Relaxed structures: Cmcm VB(010) on Ibam Ba2ZnAs2(010)

5 cells of VB(010) on 1 of Ba2ZnAs2(010), with [10-2] along [001]; the film is strained by +2.3% and −1.8% in the plane and +0.0% along its normal. The learned potential PET-MAD placed the film on the substrate, for up to three pairs of terminations. DFT then relaxed up to 6 Å on each side of the interface, with the rest of the substrate held and the rest of the film rigid, and the same atoms of each slab alone.

The interface (16 As, 30 B, 16 Ba, 30 V and 8 Zn atoms), relaxed in r2SCAN+rVV10:
100
Lattice="6.543 0 0 0 6.8807 0 0 0 50.4" pbc="T T F"
Ba 3.272 1.462 6.946
Ba 6.541 5.43 6.944
As 0 2.061 7.395
As 3.267 4.833 7.395
Zn 1.639 3.448 8.841
Zn 4.907 3.45 8.842
As 3.272 2.05 10.226
As 0 4.838 10.228
Ba 0 1.338 10.683
Ba 3.27 5.554 10.685
Ba 3.272 2.097 13.63
Ba 0 4.784 13.63
As 0 1.385 14.053
As 3.272 5.495 14.053
Zn 1.636 0 15.498
Zn 4.907 0 15.498
As 3.272 1.385 16.944
As 0 5.495 16.944
Ba 0 2.097 17.367
Ba 3.272 4.784 17.367
Ba 3.272 1.343 20.348
Ba 0 5.537 20.348
As 0 2.055 20.771
As 3.272 4.826 20.771
Zn 1.636 3.44 22.216
Zn 4.907 3.44 22.216
As 3.272 2.055 23.662
As 0 4.826 23.662
Ba 0 1.343 24.085
Ba 3.272 5.537 24.085
Ba 0.071 4.798 26.979
Ba 3.304 2.044 27.068
As 0.077 1.413 27.459
As 3.37 5.495 27.462
Zn 5.027 0.021 28.94
Zn 1.662 6.721 29.032
Ba 3.488 4.533 30.634
As 3.459 1.136 30.666
Ba 0.196 2.067 30.725
As 0.368 5.51 31.69
V 3.666 1.956 33.137
V 2.369 6.234 33.215
V 6.281 0.586 33.308
V 1.078 3.486 33.292
V 5.049 4.823 33.302
B 5.644 2.703 33.847
B 3.056 4.112 33.84
B 1.708 1.362 33.907
B 4.339 6.835 33.945
B 0.445 5.497 34.023
B 4.34 3.393 34.841
B 3.037 0.674 34.888
B 0.411 2.039 34.878
B 1.762 4.809 34.9
B 5.649 6.163 34.942
V 2.385 2.727 35.548
V 4.999 1.356 35.57
V 6.311 4.086 35.561
V 3.693 5.475 35.579
V 1.083 6.873 35.588
V 3.04 0.67 37.225
V 0.423 2.044 37.221
V 4.348 3.417 37.216
V 1.735 4.793 37.228
V 5.657 6.174 37.23
B 5.004 1.354 37.893
B 2.387 2.73 37.893
B 6.313 4.106 37.893
B 3.696 5.482 37.893
B 1.079 6.859 37.893
B 6.313 0.666 38.9
B 3.696 2.042 38.9
B 1.079 3.418 38.9
B 5.004 4.794 38.9
B 2.387 6.17 38.9
V 1.733 1.355 39.564
V 5.659 2.731 39.564
V 3.042 4.107 39.564
V 0.424 5.483 39.564
V 4.35 6.859 39.564
V 6.315 0.665 41.203
V 3.697 2.042 41.203
V 1.08 3.418 41.203
V 5.006 4.794 41.203
V 2.389 6.17 41.203
B 1.734 1.354 41.884
B 5.66 2.731 41.884
B 3.043 4.107 41.884
B 0.426 5.483 41.884
B 4.352 6.859 41.884
B 3.043 0.663 42.889
B 0.425 2.04 42.889
B 4.351 3.416 42.889
B 1.734 4.792 42.889
B 5.66 6.168 42.889
V 5.005 1.354 43.453
V 2.388 2.73 43.453
V 6.314 4.106 43.453
V 3.697 5.482 43.453
V 1.08 6.858 43.453

The strained slab of Cmcm VB(010) alone (30 B and 30 V atoms), relaxed in r2SCAN+rVV10:
60
Lattice="6.543 0 0 0 6.8807 0 0 0 24" pbc="T T F"
V 6.422 0.627 6.894
V 3.654 2.114 6.884
V 1.18 3.389 6.858
V 5.032 4.815 6.923
V 2.38 6.213 6.857
B 4.386 0 7.475
B 1.771 1.365 7.545
B 5.697 2.738 7.47
B 3.078 4.133 7.521
B 0.463 5.481 7.511
B 3.082 0.677 8.492
B 0.46 2.058 8.493
B 4.387 3.427 8.5
B 1.77 4.808 8.492
B 5.697 6.187 8.501
V 5.042 1.368 9.144
V 2.424 2.743 9.191
V 6.349 4.118 9.157
V 3.734 5.497 9.165
V 1.117 6.873 9.188
V 3.079 0.681 10.832
V 0.462 2.054 10.832
V 4.387 3.432 10.83
V 1.771 4.807 10.832
V 5.697 6.183 10.83
B 5.042 1.367 11.498
B 2.425 2.743 11.498
B 6.35 4.12 11.498
B 3.733 5.496 11.498
B 1.116 6.872 11.498
B 6.35 0.679 12.505
B 3.733 2.055 12.505
B 1.116 3.432 12.505
B 5.042 4.808 12.505
B 2.425 6.184 12.505
V 1.77 1.368 13.169
V 5.696 2.744 13.169
V 3.079 4.12 13.169
V 0.462 5.496 13.169
V 4.388 6.872 13.169
V 6.352 0.679 14.808
V 3.735 2.055 14.808
V 1.118 3.431 14.808
V 5.044 4.807 14.808
V 2.426 6.184 14.808
B 1.772 1.368 15.489
B 5.698 2.744 15.489
B 3.081 4.12 15.489
B 0.463 5.496 15.489
B 4.389 6.872 15.489
B 3.08 0.677 16.494
B 0.463 2.053 16.494
B 4.389 3.429 16.494
B 1.772 4.805 16.494
B 5.697 6.181 16.494
V 5.043 1.367 17.058
V 2.426 2.743 17.058
V 6.352 4.12 17.058
V 3.734 5.496 17.058
V 1.117 6.872 17.058

The interface (16 As, 30 B, 16 Ba, 30 V and 8 Zn atoms), relaxed in r2SCAN+rVV10:
100
Lattice="6.543 0 0 0 6.8807 0 0 0 50.4" pbc="T T F"
Ba 3.272 1.462 6.747
Ba 6.541 5.43 6.745
As 0 2.061 7.196
As 3.267 4.833 7.196
Zn 1.639 3.448 8.641
Zn 4.907 3.45 8.643
As 3.272 2.05 10.027
As 0 4.838 10.028
Ba 0 1.338 10.484
Ba 3.27 5.554 10.486
Ba 3.272 2.097 13.43
Ba 0 4.784 13.43
As 0 1.385 13.853
As 3.272 5.495 13.853
Zn 1.636 0 15.299
Zn 4.907 0 15.299
As 3.272 1.385 16.745
As 0 5.495 16.745
Ba 0 2.097 17.168
Ba 3.272 4.784 17.168
Ba 3.272 1.343 20.149
Ba 0 5.537 20.149
As 0 2.055 20.572
As 3.272 4.826 20.572
Zn 1.636 3.44 22.017
Zn 4.907 3.44 22.017
As 3.272 2.055 23.463
As 0 4.826 23.463
Ba 0 1.343 23.886
Ba 3.272 5.537 23.886
Ba 3.326 2.114 26.825
Ba 0.056 4.827 26.893
As 0.061 1.375 27.223
As 3.33 5.51 27.275
Zn 4.951 0.035 28.733
Zn 1.701 0.06 28.741
As 3.338 1.392 30.126
As 0.08 5.618 30.244
Ba 6.542 2.203 30.463
Ba 3.285 4.783 30.532
V 0.301 5.78 32.937
B 6.22 0.983 33.131
B 3.608 2.391 33.105
B 0.993 3.719 33.086
B 4.885 5.106 33.13
B 2.276 6.467 33.126
V 4.262 0.31 33.531
V 1.644 1.638 33.602
V 5.561 3.079 33.627
V 2.91 4.437 33.647
V 6.209 0.993 35.281
V 3.595 2.363 35.301
V 0.986 3.733 35.274
V 4.915 5.12 35.288
V 2.272 6.489 35.285
B 4.247 0.296 35.9
B 1.63 1.672 35.92
B 5.561 3.055 35.928
B 2.944 4.433 35.931
B 0.324 5.803 35.982
B 2.942 0.98 36.949
B 0.326 2.364 36.953
B 4.253 3.746 36.955
B 1.63 5.114 36.965
B 5.558 6.495 36.959
V 0.98 0.3 37.642
V 4.907 1.673 37.621
V 2.285 3.052 37.623
V 6.21 4.427 37.642
V 3.595 5.805 37.621
V 2.942 0.99 39.263
V 0.325 2.366 39.263
V 4.25 3.742 39.263
V 1.633 5.118 39.263
V 5.559 6.494 39.263
B 0.979 0.301 39.937
B 4.905 1.678 39.937
B 2.288 3.054 39.937
B 6.213 4.43 39.937
B 3.596 5.806 39.937
B 6.214 0.989 40.965
B 3.597 2.365 40.965
B 0.98 3.741 40.965
B 4.905 5.117 40.965
B 2.288 6.493 40.965
V 4.251 0.301 41.586
V 1.634 1.677 41.586
V 5.56 3.053 41.586
V 2.943 4.429 41.586
V 0.326 5.805 41.586
V 6.216 0.99 43.345
V 3.598 2.366 43.345
V 0.981 3.742 43.345
V 4.907 5.119 43.345
V 2.29 6.495 43.345
B 4.254 0.3 43.691
B 1.637 1.676 43.691
B 5.563 3.052 43.691
B 2.946 4.428 43.691
B 0.328 5.804 43.691

The strained slab of Cmcm VB(010) alone (30 B and 30 V atoms), relaxed in r2SCAN+rVV10:
60
Lattice="6.543 0 0 0 6.8807 0 0 0 24" pbc="T T F"
B 6.237 0.999 6.683
B 3.62 2.375 6.683
B 1.003 3.751 6.683
B 4.929 5.128 6.683
B 2.311 6.504 6.683
V 4.274 0.311 7.11
V 1.657 1.688 7.11
V 5.583 3.064 7.11
V 2.965 4.44 7.11
V 0.348 5.816 7.11
V 6.236 0.999 8.857
V 3.619 2.375 8.857
V 1.002 3.752 8.857
V 4.928 5.128 8.857
V 2.311 6.504 8.857
B 4.273 0.311 9.471
B 1.656 1.687 9.471
B 5.582 3.063 9.471
B 2.965 4.439 9.471
B 0.348 5.816 9.471
B 2.965 0.999 10.513
B 0.348 2.375 10.513
B 4.273 3.752 10.513
B 1.656 5.128 10.513
B 5.582 6.504 10.513
V 1.002 0.311 11.185
V 4.928 1.687 11.185
V 2.311 3.063 11.185
V 6.236 4.439 11.185
V 3.619 5.816 11.185
V 2.964 0.999 12.818
V 0.347 2.376 12.818
V 4.273 3.752 12.818
V 1.656 5.128 12.818
V 5.582 6.504 12.818
B 1.002 0.311 13.492
B 4.927 1.687 13.492
B 2.31 3.064 13.492
B 6.236 4.44 13.492
B 3.619 5.816 13.492
B 6.236 0.998 14.52
B 3.619 2.374 14.52
B 1.002 3.751 14.52
B 4.928 5.127 14.52
B 2.311 6.503 14.52
V 4.274 0.31 15.141
V 1.657 1.687 15.141
V 5.582 3.063 15.141
V 2.965 4.439 15.141
V 0.348 5.815 15.141
V 6.238 1 16.9
V 3.621 2.376 16.9
V 1.004 3.752 16.9
V 4.929 5.128 16.9
V 2.312 6.505 16.9
B 4.277 0.31 17.246
B 1.659 1.686 17.246
B 5.585 3.062 17.246
B 2.968 4.438 17.246
B 0.351 5.814 17.246
